Relaxed surfaces of Y3O2 (P63/mmc)

Miller indices refer to the conventional cell with roughly a = 3.7 Å, c = 17.8 Å. A slab's termination, or an adsorbate's site, needn't be the most stable one. Unless it was free, the lattice is the bulk crystal's, which may come from another functional.

A (0001) slab with Y2O2 beyond the crystal's formula (6 O and 8 Y atoms), relaxed in PBEsol:
14
Lattice="3.7114 0 0 -1.8557 3.2141 0 0 0 36.1033" pbc="T T F"
Y 1.856 1.071 7.726
O 0 2.143 8.156
O 1.856 1.071 9.972
Y 0 2.143 10.542
Y 1.856 1.071 13.587
Y 0 2.143 16.615
O 1.856 1.071 17.132
O 0 2.143 18.971
Y 1.856 1.071 19.488
Y 0 2.143 22.516
Y 1.856 1.071 25.561
O 0 2.143 26.131
O 1.856 1.071 27.947
Y 0 2.143 28.378

A (0001) slab with Y beyond the crystal's formula (10 O and 16 Y atoms), relaxed in PBEsol:
26
Lattice="3.7114 0 0 0 6.4283 0 0 0 36.1033" pbc="T T F"
O 1.856 5.26 7.243
O 0 1.998 7.478
Y 0 4.187 7.682
Y 1.856 0.92 7.873
O 1.856 0.996 10.115
Y 0 2.116 10.583
Y 1.856 5.297 10.678
Y 0 4.272 13.491
Y 1.856 1.081 13.558
Y 0 2.148 16.616
Y 1.856 5.353 16.616
O 1.856 1.068 17.134
O 0 4.29 17.153
O 0 2.138 18.95
O 1.856 5.361 18.969
Y 1.856 1.076 19.487
Y 0 4.281 19.488
Y 1.856 5.347 22.546
Y 0 2.156 22.612
Y 1.856 1.131 25.426
Y 0 4.312 25.521
O 1.856 5.432 25.988
Y 1.856 5.508 28.23
Y 0 2.241 28.421
O 0 4.431 28.626
O 1.856 1.168 28.86

A (0001) slab (4 O and 6 Y atoms), relaxed in PBEsol:
10
Lattice="3.7114 0 0 -1.8557 3.2141 0 0 0 31.3937" pbc="T T F"
O 1.856 1.071 7.868
Y 0 2.143 8.278
Y 1.856 1.071 11.196
Y 0 2.143 14.262
O 1.856 1.071 14.782
O 0 2.143 16.611
Y 1.856 1.071 17.132
Y 0 2.143 20.198
Y 1.856 1.071 23.116
O 0 2.143 23.526

A (0001) slab with Y7 beyond the crystal's formula (10 O and 22 Y atoms), relaxed in PBEsol:
32
Lattice="3.7114 0 0 0 6.4283 0 0 0 45.0678" pbc="T T F"
O 0 2.166 7.518
Y 1.856 1.142 7.888
Y 0 4.239 8.015
Y 0 2.116 10.738
Y 1.856 5.337 10.669
Y 1.856 1.046 13.506
Y 0 4.258 13.465
Y 0 2.117 16.607
Y 1.856 5.326 16.608
O 1.856 1.042 17.149
O 0 4.258 17.153
O 0 2.114 18.968
O 1.856 5.328 18.971
Y 1.856 1.043 19.481
Y 0 4.257 19.483
Y 0 2.114 22.534
Y 1.856 5.329 22.534
Y 1.856 1.043 25.587
Y 0 4.257 25.585
O 0 2.114 26.1
O 1.856 5.328 26.097
O 1.856 1.042 27.919
O 0 4.258 27.915
Y 0 2.117 28.461
Y 1.856 5.326 28.46
Y 1.856 1.046 31.562
Y 0 4.258 31.603
Y 0 2.116 34.33
Y 1.856 5.337 34.399
Y 0 4.239 37.052
Y 1.856 1.142 37.179
O 0 2.166 37.55

A (0001) slab with Y5 beyond the crystal's formula (4 O and 11 Y atoms), relaxed in PBEsol:
15
Lattice="3.7114 0 0 -1.8557 3.2141 0 0 0 45.0678" pbc="T T F"
Y 1.856 1.071 8.061
Y 0 2.143 10.722
Y 1.856 1.071 13.491
Y 0 2.143 16.608
O 1.856 1.071 17.151
O 0 2.143 18.97
Y 1.856 1.071 19.482
Y 0 2.143 22.534
Y 1.856 1.071 25.586
O 0 2.143 26.098
O 1.856 1.071 27.917
Y 0 2.143 28.46
Y 1.856 1.071 31.577
Y 0 2.143 34.345
Y 1.856 1.071 37.007

A (0001) slab with Y4 beyond the crystal's formula (8 O and 16 Y atoms), relaxed in PBEsol:
24
Lattice="3.7114 0 0 0 6.4283 0 0 0 36.1033" pbc="T T F"
O 0 2.091 7.472
Y 1.856 1.119 7.926
Y 0 4.185 7.861
O 1.856 1.034 10.158
Y 1.856 5.297 10.581
Y 0 2.107 10.668
Y 0 4.275 13.435
Y 1.856 1.081 13.574
Y 0 2.151 16.615
Y 1.856 5.35 16.614
O 1.856 1.066 17.129
O 0 4.291 17.161
O 0 2.137 18.942
O 1.856 5.362 18.975
Y 1.856 1.078 19.489
Y 0 4.278 19.488
Y 1.856 5.347 22.529
Y 0 2.153 22.669
Y 0 4.321 25.436
Y 1.856 1.132 25.522
O 1.856 5.394 25.945
Y 0 2.243 28.242
Y 1.856 5.309 28.177
O 0 4.337 28.632

A (0001) slab with Y2 beyond the crystal's formula (4 O and 8 Y atoms), relaxed in PBEsol:
12
Lattice="3.7114 0 0 -1.8557 3.2141 0 0 0 36.1033" pbc="T T F"
O 0 2.143 7.267
Y 1.856 1.071 7.699
Y 0 2.143 10.724
Y 1.856 1.071 13.544
Y 0 2.143 16.618
O 1.856 1.071 17.145
O 0 2.143 18.958
Y 1.856 1.071 19.486
Y 0 2.143 22.56
Y 1.856 1.071 25.379
Y 0 2.143 28.404
O 1.856 1.071 28.836
